Relaxed structures from a DFT study of N on Si's site at the stacking fault (4,1) on (0001) in SiC (P63mc); 4H polytype

They can include metastable forms, forms that only their symmetry keeps from distorting, and reference structures, such as a clean host or a free molecule. Many lattices were held, and may come from another functional. Learned potentials proposed many of the starting structures, and made any amorphous part.

A periodic cell with the fault and a point defect at one site (108 C, 1 N and 107 Si atoms, charge +1), relaxed in r2SCAN:
216
Lattice="9.2277 -5.3276 0 0 10.6552 0 0 0 22.6585" pbc="T T T"
Si 4.614 -2.664 -0.001
Si 7.691 -2.665 0
Si 0 0 -0.001
Si 3.076 0 -0.001
Si 6.152 -0.001 -0.001
Si 1.538 2.663 -0.001
Si 4.613 2.663 0
Si 7.69 2.664 -0.001
Si 0 5.327 -0.001
Si 3.076 5.327 -0.001
Si 6.152 5.327 -0.001
Si 1.538 7.992 0
C 4.614 -2.664 1.894
C 7.69 -2.664 1.894
C 0 0 1.894
C 3.076 0 1.894
C 6.152 0 1.894
C 1.538 2.663 1.894
C 4.614 2.663 1.894
C 7.69 2.663 1.894
C 0 5.327 1.895
C 3.076 5.327 1.894
C 6.152 5.327 1.894
C 1.538 7.991 1.894
Si 6.152 -3.552 2.519
Si 1.538 -0.888 2.517
Si 4.614 -0.888 2.518
Si 7.689 -0.889 2.519
Si 0 1.775 2.518
Si 3.076 1.776 2.517
Si 6.152 1.776 2.519
Si 1.538 4.439 2.518
Si 4.615 4.439 2.519
Si 7.69 4.439 2.518
Si 0.001 7.103 2.519
Si 3.075 7.103 2.519
C 6.151 -3.551 4.411
C 1.538 -0.889 4.409
C 4.613 -0.888 4.409
C 7.688 -0.889 4.411
C -0.001 1.776 4.409
C 3.076 1.776 4.409
C 6.152 1.777 4.411
C 1.538 4.438 4.409
C 4.615 4.439 4.411
C 7.691 4.44 4.409
C 0.001 7.102 4.411
C 3.075 7.102 4.411
Si 7.689 -4.44 5.037
Si 3.076 -1.777 5.037
Si 6.148 -1.774 5.041
Si 1.538 0.888 5.034
Si 4.615 0.888 5.037
Si 7.69 0.888 5.038
Si 0 3.552 5.037
Si 3.076 3.552 5.037
Si 6.155 3.553 5.041
Si 1.538 6.211 5.041
Si 4.614 6.215 5.038
Si 0 8.878 5.037
C 7.689 -4.438 6.937
C 6.144 -1.772 6.945
C 9.225 -1.776 6.937
C 1.538 0.888 6.933
C 4.615 0.89 6.937
C 7.69 0.888 6.936
C 3.078 3.551 6.937
C 6.16 3.556 6.945
C 1.538 6.206 6.945
C 4.614 6.215 6.936
C 0.001 8.877 6.937
C 3.075 8.877 6.937
Si 9.227 -3.552 7.548
Si 3.077 1.776 7.548
Si 1.538 9.766 7.548
Si 6.148 -3.55 7.556
Si 4.602 -0.882 7.566
Si 7.686 -0.886 7.557
Si 6.155 1.778 7.557
Si 1.538 4.426 7.565
Si 4.618 4.441 7.557
Si 7.701 4.446 7.566
Si 0 7.099 7.557
Si 3.075 7.099 7.557
C 9.224 -3.55 9.442
C 3.079 1.778 9.442
C 1.538 9.763 9.442
C 6.146 -3.546 9.45
C 4.59 -0.875 9.48
C 7.682 -0.887 9.45
C 6.158 1.781 9.45
C 1.538 4.412 9.48
C 4.622 4.441 9.45
C 7.714 4.453 9.48
C 0.002 7.095 9.45
C 3.073 7.095 9.45
Si 7.683 -2.66 10.067
Si 0.041 0.024 10.079
Si 3.035 0.023 10.079
Si 6.143 0.007 10.073
Si 9.225 -0.012 10.074
Si 1.538 2.616 10.079
Si 4.621 2.667 10.067
Si 7.701 2.667 10.073
Si 3.078 5.316 10.073
Si 6.16 5.335 10.073
Si 1.538 7.983 10.067
Si 4.603 7.994 10.073
C 7.678 -2.657 11.959
C 4.588 -2.639 11.961
C 6.117 0.01 11.961
C 0.161 0.093 12.024
C 2.916 0.091 12.023
C 1.538 2.479 12.023
C 4.627 2.671 11.959
C 7.717 2.689 11.961
C 0.009 5.292 11.961
C 3.067 5.292 11.961
C 6.187 5.338 11.961
C 1.538 7.977 11.959
Si 7.723 -4.409 12.603
Si 6.137 -1.768 12.588
Si 9.218 -1.82 12.603
N 1.538 0.887 12.588
Si 4.581 0.918 12.603
Si 7.69 0.888 12.591
Si 3.086 3.508 12.603
Si 6.167 3.56 12.588
Si 1.538 6.198 12.588
Si 4.614 6.215 12.592
Si 0.043 8.892 12.603
Si 3.034 8.892 12.603
C 1.538 0.887 14.272
C 7.686 -4.438 14.471
C 6.15 -1.775 14.469
C 9.225 -1.773 14.471
C 4.619 0.889 14.471
C 7.69 0.888 14.471
C 3.08 3.554 14.471
C 6.155 3.553 14.469
C 1.538 6.212 14.469
C 4.614 6.215 14.471
C -0.001 8.875 14.471
C 3.077 8.874 14.471
Si 6.148 -3.548 15.106
Si 9.224 -3.549 15.056
Si 4.615 -0.889 15.104
Si 7.685 -0.886 15.106
Si 3.081 1.778 15.055
Si 6.157 1.78 15.106
Si 1.538 4.44 15.104
Si 4.62 4.441 15.106
Si 7.689 4.439 15.104
Si 0.001 7.097 15.106
Si 3.075 7.097 15.106
Si 1.538 9.761 15.056
C 6.154 -3.552 16.99
C 1.538 -0.87 16.954
C 4.616 -0.889 16.987
C 7.691 -0.889 16.99
C 0.016 1.766 16.954
C 3.06 1.766 16.954
C 6.151 1.775 16.99
C 1.538 4.441 16.987
C 4.614 4.438 16.99
C 7.688 4.438 16.987
C 0.001 7.104 16.99
C 3.076 7.104 16.99
Si 7.695 -4.441 17.613
Si 3.075 -1.772 17.612
Si 6.153 -1.777 17.625
Si 1.538 0.888 17.616
Si 4.61 0.886 17.612
Si 7.69 0.888 17.626
Si 0.004 3.548 17.613
Si 3.073 3.548 17.612
Si 6.151 3.551 17.625
Si 1.538 6.216 17.625
Si 4.614 6.215 17.627
Si 0.001 8.884 17.612
C 7.694 -4.438 19.504
C 3.073 -1.774 19.504
C 6.151 -1.775 19.512
C 1.538 0.887 19.505
C 4.611 0.89 19.504
C 7.69 0.888 19.513
C 0 3.547 19.504
C 3.076 3.547 19.504
C 6.153 3.552 19.512
C 1.538 6.214 19.512
C 4.614 6.215 19.514
C 0.004 8.881 19.504
Si 6.153 -3.552 20.139
Si 1.538 -0.887 20.138
Si 4.612 -0.887 20.136
Si 7.69 -0.889 20.139
Si 0.001 1.775 20.138
Si 3.075 1.775 20.138
Si 6.151 1.776 20.139
Si 1.538 4.437 20.136
Si 4.614 4.438 20.139
Si 7.692 4.441 20.136
Si 0.001 7.104 20.139
Si 3.075 7.104 20.139
C 6.153 -3.552 22.025
C 1.538 -0.888 22.024
C 4.613 -0.888 22.023
C 7.691 -0.889 22.025
C 0.001 1.775 22.024
C 3.076 1.775 22.024
C 6.151 1.775 22.025
C 1.538 4.438 22.023
C 4.613 4.439 22.025
C 7.691 4.44 22.023
C 0 7.104 22.025
C 3.076 7.104 22.025

A periodic cell with the fault and a point defect at one site (108 C, 1 N and 107 Si atoms, charge +1), relaxed in r2SCAN:
216
Lattice="9.2277 -5.3276 0 0 10.6552 0 0 0 22.6585" pbc="T T T"
Si 4.613 -2.664 0.001
Si 7.689 -2.664 0
Si 0 0 -0.001
Si 3.076 0 0
Si 6.151 0 0.004
Si 1.538 2.664 0
Si 4.614 2.664 0.002
Si 7.689 2.663 0
Si 0 5.327 0.002
Si 3.076 5.327 0.004
Si 6.151 5.327 0
Si 1.538 7.991 0
C 4.613 -2.664 1.9
C 7.689 -2.664 1.898
C 0 0 1.896
C 3.076 0 1.898
C 6.152 0 1.905
C 1.538 2.663 1.898
C 4.615 2.664 1.9
C 7.69 2.663 1.898
C 0 5.326 1.9
C 3.076 5.327 1.905
C 6.151 5.328 1.898
C 1.538 7.991 1.898
Si 6.151 -3.552 2.518
Si 1.538 -0.888 2.515
Si 4.612 -0.888 2.523
Si 7.691 -0.89 2.523
Si 0 1.776 2.515
Si 3.077 1.776 2.518
Si 6.153 1.778 2.523
Si 1.537 4.437 2.523
Si 4.616 4.439 2.523
Si 7.69 4.439 2.515
Si 0 7.102 2.518
Si 3.075 7.105 2.523
C 6.15 -3.551 4.412
C 1.536 -0.887 4.409
C 4.609 -0.888 4.42
C 7.692 -0.893 4.42
C 0 1.773 4.409
C 3.077 1.776 4.412
C 6.155 1.78 4.42
C 1.536 4.435 4.42
C 4.619 4.44 4.42
C 7.692 4.441 4.409
C 0 7.101 4.412
C 3.073 7.107 4.42
Si 7.689 -4.44 5.03
Si 3.065 -1.77 5.049
Si 6.148 -1.776 5.041
Si 1.539 0.888 5.03
Si 4.616 0.891 5.041
Si 7.691 0.884 5.041
Si 0 3.539 5.048
Si 3.079 3.552 5.041
Si 6.163 3.558 5.049
Si 1.536 6.212 5.041
Si 4.612 6.218 5.041
Si 0 8.878 5.03
C 7.686 -4.438 6.929
C 6.143 -1.775 6.939
C 1.542 0.89 6.929
C 4.62 0.895 6.939
C 7.693 0.879 6.939
C 3.085 3.553 6.939
C 1.534 6.207 6.939
C 4.608 6.222 6.939
C 0 8.875 6.929
C 3.052 -1.762 6.968
C 0 3.523 6.968
C 6.176 3.566 6.968
Si 6.145 -3.548 7.554
Si 1.497 -0.865 7.564
Si 4.605 -0.88 7.559
Si 7.687 -0.9 7.559
Si 0 1.728 7.564
Si 3.083 1.779 7.554
Si 6.163 1.78 7.559
Si 1.54 4.427 7.559
Si 4.623 4.448 7.559
Si 7.731 4.463 7.565
Si 0 7.095 7.554
Si 3.064 7.107 7.559
C 6.139 -3.545 9.445
C 4.579 -0.878 9.447
C 7.698 -0.924 9.446
C 3.088 1.783 9.445
C 6.178 1.801 9.447
C 1.529 4.404 9.447
C 4.649 4.45 9.447
C 0 7.089 9.445
C 3.049 7.129 9.446
C 1.378 -0.796 9.507
C 0 1.591 9.507
C 7.85 4.532 9.508
Si 4.598 -2.655 10.075
Si 7.68 -2.708 10.089
N -0.001 0 10.072
Si 3.043 0.03 10.09
Si 6.152 0 10.077
Si 1.547 2.62 10.089
Si 4.629 2.672 10.076
Si 7.732 2.677 10.09
Si 0 5.31 10.075
Si 3.076 5.328 10.077
Si 6.184 5.358 10.09
Si 1.495 8.004 10.089
C -0.001 0 11.756
C 4.611 -2.662 11.957
C 7.686 -2.661 11.958
C 3.08 0.001 11.958
C 6.151 0 11.956
C 1.541 2.667 11.958
C 4.616 2.665 11.957
C 7.688 2.66 11.958
C 0 5.324 11.957
C 3.075 5.328 11.956
C 6.147 5.329 11.958
C 1.539 7.987 11.958
Si 7.684 -4.437 12.536
Si 1.543 0.891 12.536
Si -0.001 8.874 12.536
Si 3.076 -1.777 12.588
Si 6.147 -1.774 12.587
Si 4.618 0.891 12.587
Si 7.689 0.882 12.587
Si -0.001 3.553 12.587
Si 3.08 3.554 12.587
Si 6.15 3.551 12.588
Si 1.537 6.21 12.587
Si 4.609 6.218 12.587
C 7.707 -4.45 14.43
C 1.519 0.877 14.43
C -0.001 8.9 14.429
C 3.075 -1.776 14.466
C 6.153 -1.776 14.466
C 4.612 0.886 14.466
C 7.688 0.889 14.466
C -0.001 3.552 14.466
C 3.074 3.552 14.466
C 6.151 3.551 14.466
C 1.538 6.217 14.466
C 4.614 6.214 14.466
Si 6.157 -3.555 15.086
Si 1.536 -0.888 15.09
Si 4.613 -0.889 15.103
Si 7.69 -0.887 15.103
Si -0.001 1.775 15.09
Si 3.069 1.772 15.086
Si 6.15 1.776 15.103
Si 1.536 4.441 15.103
Si 4.613 4.438 15.103
Si 7.69 4.44 15.09
Si -0.001 7.111 15.086
Si 3.077 7.104 15.103
C 6.157 -3.555 16.979
C 1.536 -0.887 16.981
C 4.614 -0.889 16.99
C 7.69 -0.887 16.99
C -0.001 1.774 16.981
C 3.069 1.772 16.979
C 6.149 1.776 16.99
C 1.536 4.441 16.99
C 4.612 4.438 16.99
C 7.69 4.44 16.981
C -0.001 7.11 16.979
C 3.077 7.104 16.99
Si 7.691 -4.441 17.619
Si 3.075 -1.776 17.621
Si 6.153 -1.777 17.62
Si 1.535 0.887 17.619
Si 4.611 0.887 17.62
Si 7.69 0.891 17.62
Si -0.001 3.551 17.621
Si 3.073 3.55 17.62
Si 6.152 3.552 17.621
Si 1.537 6.218 17.62
Si 4.616 6.215 17.62
Si -0.001 8.882 17.619
C 7.689 -4.44 19.512
C 3.075 -1.776 19.513
C 6.151 -1.777 19.512
C 1.537 0.888 19.512
C 4.612 0.888 19.512
C 7.69 0.889 19.512
C -0.001 3.551 19.513
C 3.075 3.551 19.512
C 6.152 3.552 19.513
C 1.536 6.216 19.512
C 4.614 6.216 19.512
C -0.001 8.88 19.512
Si 6.152 -3.552 20.14
Si 1.537 -0.888 20.14
Si 4.613 -0.888 20.14
Si 7.689 -0.888 20.14
Si -0.001 1.776 20.14
Si 3.075 1.776 20.14
Si 6.151 1.776 20.14
Si 1.537 4.44 20.14
Si 4.613 4.44 20.14
Si 7.689 4.44 20.14
Si -0.001 7.104 20.14
Si 3.075 7.103 20.14
C 6.151 -3.552 22.029
C 1.538 -0.888 22.028
C 4.614 -0.888 22.029
C 7.689 -0.888 22.029
C 0 1.776 22.028
C 3.076 1.776 22.029
C 6.151 1.775 22.029
C 1.538 4.44 22.029
C 4.613 4.439 22.029
C 7.689 4.439 22.028
C 0 7.103 22.029
C 3.076 7.103 22.029

A periodic cell with the fault and a point defect at one site (108 C, 1 N and 107 Si atoms, charge +1), relaxed in r2SCAN:
216
Lattice="9.2277 -5.3276 0 0 10.6552 0 0 0 22.6585" pbc="T T T"
Si 7.692 -2.666 -0.002
Si 0.001 0 -0.001
Si 6.152 -0.001 -0.001
Si 0.003 5.326 -0.002
Si 3.076 5.327 -0.001
C 4.614 -2.663 1.89
C 7.692 -2.665 1.89
C 0.001 0 1.891
C 3.076 0 1.889
C 6.152 0 1.891
C 1.539 2.663 1.889
C 4.614 2.663 1.889
C 7.689 2.662 1.89
C 0.002 5.326 1.89
C 3.076 5.327 1.891
C 6.151 5.326 1.89
C 1.538 7.993 1.89
Si 6.152 -3.552 2.515
Si 1.539 -0.888 2.517
Si 4.614 -0.888 2.517
Si 7.691 -0.889 2.516
Si 0.001 1.775 2.517
Si 3.077 1.775 2.517
Si 6.152 1.775 2.517
Si 1.539 4.439 2.517
Si 4.614 4.438 2.517
Si 7.689 4.439 2.516
Si 0 7.103 2.516
Si 3.076 7.104 2.516
C 6.152 -3.552 4.404
C 1.539 -0.889 4.406
C 4.614 -0.889 4.406
C 7.69 -0.889 4.405
C 0.001 1.776 4.406
C 3.076 1.775 4.406
C 6.152 1.776 4.406
C 1.538 4.439 4.406
C 4.615 4.439 4.406
C 7.69 4.439 4.405
C 0.001 7.103 4.404
C 3.076 7.103 4.405
Si 7.69 -4.44 5.035
Si 6.153 -1.776 5.035
Si 1.538 0.887 5.036
Si 4.615 0.887 5.036
Si 7.69 0.887 5.035
Si 0 3.552 5.037
Si 3.076 3.551 5.036
Si 6.153 3.552 5.037
Si 1.539 6.215 5.035
Si 4.614 6.215 5.035
Si 0 8.879 5.035
Si 3.076 8.878 5.037
C 7.69 -4.44 6.932
C 6.152 -1.777 6.932
C 9.226 -1.775 6.936
C 1.538 0.887 6.933
C 4.615 0.887 6.933
C 7.69 0.887 6.932
C 3.076 3.552 6.933
C 6.154 3.552 6.936
C 1.538 6.215 6.932
C 4.615 6.215 6.932
C 0.001 8.879 6.932
C 3.076 8.876 6.936
Si 6.152 -3.552 7.553
Si 4.615 -0.89 7.554
Si 7.687 -0.887 7.557
Si 0 1.775 7.554
Si 3.076 1.775 7.551
Si 6.153 1.775 7.554
Si 1.538 4.44 7.554
Si 4.615 4.44 7.554
Si 7.694 4.441 7.557
Si 0 7.103 7.553
Si 3.076 7.099 7.557
Si 1.538 9.766 7.554
C 6.153 -3.553 9.446
C 4.614 -0.891 9.449
C -0.001 1.777 9.449
C 3.076 1.775 9.445
C 6.154 1.777 9.449
C 1.536 4.439 9.449
C 4.617 4.439 9.449
C 0.001 7.103 9.446
C 1.54 9.764 9.449
C 7.683 -0.884 9.456
C 7.698 4.443 9.456
C 3.077 7.094 9.456
Si 7.686 -2.662 10.07
Si 0.012 0.006 10.079
Si 3.077 -0.002 10.062
Si 6.141 0.006 10.079
Si 9.224 0.001 10.07
Si 1.537 2.664 10.062
Si 4.616 2.664 10.061
Si 7.694 2.665 10.07
Si 3.077 5.314 10.079
Si 6.157 5.329 10.07
Si 1.539 7.986 10.07
Si 4.615 7.986 10.07
C 7.684 -2.659 11.964
C 0.024 0.013 11.994
C 3.077 -0.005 11.956
C 6.129 0.013 11.994
C 9.22 0.002 11.964
C 1.535 2.665 11.956
C 4.618 2.665 11.956
C 7.697 2.669 11.964
C 3.077 5.3 11.994
C 6.161 5.329 11.964
C 1.541 7.982 11.964
C 4.613 7.982 11.964
Si 7.699 -4.433 12.587
Si 6.141 -1.773 12.587
Si 9.221 -1.772 12.579
Si 1.579 0.91 12.591
Si 4.575 0.91 12.591
Si 7.682 0.895 12.587
Si 3.077 3.505 12.591
Si 6.16 3.555 12.579
Si 1.536 6.203 12.587
Si 4.617 6.203 12.587
Si 0.012 8.882 12.587
Si 3.077 8.87 12.579
C 7.727 -4.429 14.475
C 6.124 -1.751 14.475
C 9.213 -1.768 14.469
C 7.654 0.899 14.475
C 1.703 0.982 14.534
C 4.452 0.981 14.533
C 3.077 3.363 14.533
C 6.168 3.559 14.469
C 1.547 6.177 14.475
C 4.606 6.177 14.475
C 0.029 8.905 14.475
C 3.077 8.861 14.469
Si 6.152 -3.553 15.111
Si 1.586 -0.877 15.122
Si 4.567 -0.877 15.122
Si 7.674 -0.879 15.108
Si 0.035 1.81 15.122
N 3.076 1.775 15.09
Si 6.119 1.81 15.122
Si 1.525 4.392 15.121
Si 4.628 4.392 15.122
Si 7.707 4.448 15.108
Si 0.001 7.103 15.111
Si 3.077 7.083 15.108
C 3.076 1.775 16.807
C 6.153 -3.552 16.995
C 9.223 -3.545 16.995
C 4.611 -0.896 16.995
C 7.688 -0.887 16.994
C 6.157 1.782 16.995
C 1.53 4.44 16.994
C 4.623 4.44 16.995
C 7.693 4.44 16.994
C 0.001 7.103 16.995
C 3.077 7.1 16.994
C 1.543 9.759 16.995
Si 6.154 -1.778 17.628
Si 9.223 -1.773 17.635
Si 1.532 0.883 17.575
Si 4.621 0.884 17.574
Si 7.693 0.887 17.628
Si 3.076 3.559 17.574
Si 6.158 3.554 17.635
Si 1.538 6.217 17.628
Si 4.615 6.217 17.628
Si 7.688 6.214 17.628
Si -0.001 8.877 17.628
Si 3.077 8.872 17.635
C 7.692 -4.439 19.513
C 6.151 -1.775 19.513
C 9.224 -1.774 19.514
C 1.553 0.896 19.476
C 4.6 0.896 19.476
C 7.688 0.888 19.513
C 3.077 3.534 19.476
C 6.156 3.553 19.514
C 1.539 6.213 19.513
C 4.614 6.213 19.513
C 0.002 8.88 19.513
C 3.076 8.874 19.515
Si 6.152 -3.552 20.144
Si 1.542 -0.886 20.132
Si 4.611 -0.886 20.132
Si 7.687 -0.887 20.145
Si 0.005 1.777 20.132
Si 3.077 1.775 20.13
Si 6.148 1.777 20.132
Si 1.539 4.435 20.132
Si 4.614 4.435 20.132
Si 7.693 4.441 20.145
Si 0.001 7.103 20.144
Si 3.076 7.099 20.145
C 6.152 -3.552 22.024
C 1.539 -0.884 22.017
C 4.614 -0.884 22.017
C 7.691 -0.889 22.026
C 0.005 1.773 22.017
C 3.077 1.775 22.014
C 6.148 1.773 22.017
C 1.543 4.437 22.017
C 4.61 4.437 22.017
C 7.69 4.439 22.026
C 0.001 7.103 22.024
C 3.076 7.103 22.026
Si 4.615 -2.662 22.656
Si 3.076 0.001 22.655
Si 1.54 2.662 22.655
Si 4.613 2.662 22.655
Si 7.688 2.662 22.656
Si 6.15 5.326 22.656
Si 1.538 7.993 22.656

A periodic cell with the fault and a point defect at one site (108 C, 1 N and 107 Si atoms, charge +1), relaxed in r2SCAN:
216
Lattice="9.2277 -5.3276 0 0 10.6552 0 0 0 22.6585" pbc="T T T"
Si 4.615 -2.662 0.004
Si 7.691 -2.665 0.004
Si 0.001 0 0.002
Si 6.152 0 0.002
Si 7.689 2.662 0.004
Si 0.002 5.327 0.004
Si 3.076 5.327 0.002
Si 6.151 5.327 0.004
Si 1.538 7.993 0.004
C 4.615 -2.66 1.906
C 7.693 -2.666 1.906
C 0.001 0 1.903
C 3.076 -0.001 1.895
C 6.152 0 1.903
C 1.538 2.664 1.895
C 4.615 2.664 1.895
C 7.688 2.661 1.906
C 0.004 5.326 1.906
C 3.077 5.327 1.903
C 6.149 5.326 1.906
C 1.538 7.995 1.906
Si 6.152 -3.552 2.524
Si 1.54 -0.882 2.524
Si 4.613 -0.882 2.523
Si 7.691 -0.889 2.521
Si 0.006 1.774 2.524
Si 3.077 1.776 2.495
Si 6.147 1.774 2.523
Si 1.543 4.436 2.523
Si 4.61 4.436 2.524
Si 7.689 4.439 2.521
Si 0.001 7.103 2.524
Si 3.077 7.105 2.521
C 6.152 -3.552 4.42
C 1.544 -0.875 4.428
C 4.608 -0.875 4.428
C 7.689 -0.887 4.413
C 0.015 1.774 4.428
C 3.076 1.776 4.382
C 6.138 1.774 4.428
C 1.547 4.428 4.428
C 4.606 4.428 4.428
C 7.692 4.44 4.413
C 0 7.103 4.42
C 3.076 7.102 4.413
Si 7.699 -4.439 5.038
Si 6.147 -1.769 5.038
Si 9.224 -1.774 5.042
Si 1.575 0.909 5.045
Si 4.578 0.909 5.045
Si 7.682 0.889 5.038
Si 3.076 3.51 5.045
Si 6.156 3.554 5.042
Si 1.542 6.208 5.038
Si 4.611 6.207 5.038
Si 0.006 8.886 5.038
Si 3.076 8.875 5.042
C 7.729 -4.43 6.932
C 9.212 -1.767 6.937
C 6.124 -1.747 6.932
C 7.651 0.897 6.932
C 6.168 3.561 6.936
C 1.549 6.177 6.933
C 4.603 6.178 6.932
C 0.027 8.908 6.933
C 3.076 8.861 6.937
C 1.707 0.986 6.996
C 4.446 0.985 6.994
C 3.076 3.358 6.994
Si 6.152 -3.552 7.558
Si 1.582 -0.874 7.575
Si 4.57 -0.874 7.574
Si 7.673 -0.879 7.563
Si 0.034 1.807 7.575
N 3.075 1.775 7.557
Si 6.118 1.807 7.574
Si 1.528 4.395 7.575
Si 4.624 4.395 7.574
Si 7.706 4.449 7.563
Si 0 7.103 7.558
Si 3.076 7.085 7.563
C 3.075 1.776 9.242
C 6.151 -3.552 9.438
C 9.224 -3.551 9.443
C 4.614 -0.891 9.442
C 7.686 -0.886 9.443
C 6.155 1.777 9.442
C 1.535 4.442 9.443
C 4.616 4.443 9.443
C 7.693 4.442 9.442
C 0 7.103 9.438
C 3.076 7.1 9.443
C 1.536 9.764 9.443
Si 3.075 -0.006 10.022
Si 1.532 2.667 10.022
Si 4.619 2.667 10.022
Si 7.684 -2.661 10.072
Si -0.001 0 10.074
Si 6.152 0 10.074
Si 9.222 0.003 10.072
Si 7.694 2.667 10.072
Si 3.075 5.328 10.074
Si 6.156 5.331 10.072
Si 1.537 7.986 10.072
Si 4.614 7.986 10.072
C 3.076 0.021 11.916
C 1.556 2.653 11.916
C 4.595 2.653 11.916
C 4.615 -2.662 11.951
C 7.69 -2.665 11.951
C -0.001 0 11.953
C 6.152 0 11.953
C 7.689 2.662 11.951
C 0.001 5.328 11.951
C 3.075 5.328 11.952
C 6.15 5.328 11.951
C 1.536 7.993 11.951
Si 3.075 -1.769 12.567
Si 6.153 -1.776 12.584
Si 1.538 0.889 12.571
Si 4.613 0.889 12.571
Si 7.69 0.887 12.584
Si 0.005 3.548 12.567
Si 6.146 3.548 12.566
Si 3.076 3.551 12.571
Si 9.226 3.552 12.584
Si 1.538 6.217 12.584
Si 4.613 6.217 12.584
Si 7.688 6.215 12.584
C 3.076 -1.768 14.454
C 6.153 -1.776 14.466
C 1.539 0.889 14.457
C 4.612 0.889 14.457
C 7.69 0.887 14.466
C 0.006 3.548 14.454
C 3.076 3.55 14.456
C 6.145 3.548 14.454
C 9.226 3.552 14.466
C 1.538 6.217 14.466
C 4.613 6.217 14.466
C 7.689 6.215 14.466
Si 6.151 -3.552 15.101
Si 1.537 -0.886 15.096
Si 4.614 -0.886 15.096
Si 7.693 -0.89 15.095
Si 0.001 1.774 15.096
Si 3.076 1.776 15.095
Si 6.15 1.775 15.096
Si 1.54 4.439 15.096
Si 4.612 4.439 15.096
Si 7.686 4.438 15.095
Si 0 7.104 15.101
Si 3.076 7.108 15.095
C 6.152 -3.552 16.991
C 1.538 -0.887 16.988
C 4.614 -0.887 16.988
C 7.692 -0.889 16.988
C 0 1.775 16.988
C 3.076 1.776 16.987
C 6.151 1.776 16.988
C 1.539 4.439 16.988
C 4.613 4.44 16.988
C 7.688 4.439 16.988
C 0 7.104 16.991
C 3.076 7.106 16.988
Si 7.689 -4.44 17.621
Si 3.076 -1.775 17.621
Si 6.153 -1.776 17.621
Si 1.538 0.888 17.62
Si 4.614 0.888 17.62
Si 7.69 0.887 17.621
Si 0.001 3.551 17.621
Si 3.076 3.552 17.62
Si 6.151 3.551 17.621
Si 1.538 6.216 17.621
Si 4.613 6.216 17.621
Si -0.001 8.88 17.621
C 7.69 -4.44 19.516
C 3.076 -1.776 19.516
C 6.153 -1.776 19.516
C 1.538 0.888 19.515
C 4.614 0.888 19.515
C 7.69 0.887 19.516
C 0.001 3.552 19.516
C 3.076 3.552 19.515
C 6.152 3.552 19.516
C 1.538 6.216 19.516
C 4.614 6.216 19.516
C 0 8.879 19.516
Si 6.152 -3.552 20.141
Si 1.538 -0.888 20.139
Si 4.615 -0.888 20.139
Si 7.691 -0.888 20.142
Si 0 1.775 20.139
Si 3.076 1.776 20.138
Si 6.152 1.775 20.139
Si 1.538 4.44 20.139
Si 4.614 4.44 20.139
Si 7.689 4.439 20.142
Si 0 7.104 20.141
Si 3.076 7.104 20.142
C 6.152 -3.552 22.035
C 1.538 -0.888 22.031
C 4.615 -0.888 22.031
C 7.691 -0.889 22.035
C 0 1.775 22.031
C 3.076 1.776 22.029
C 6.153 1.775 22.031
C 1.539 4.44 22.031
C 4.614 4.44 22.031
C 7.689 4.439 22.035
C 0 7.103 22.035
C 3.076 7.104 22.035
Si 3.076 -0.001 22.655
Si 1.537 2.664 22.655
Si 4.616 2.664 22.655
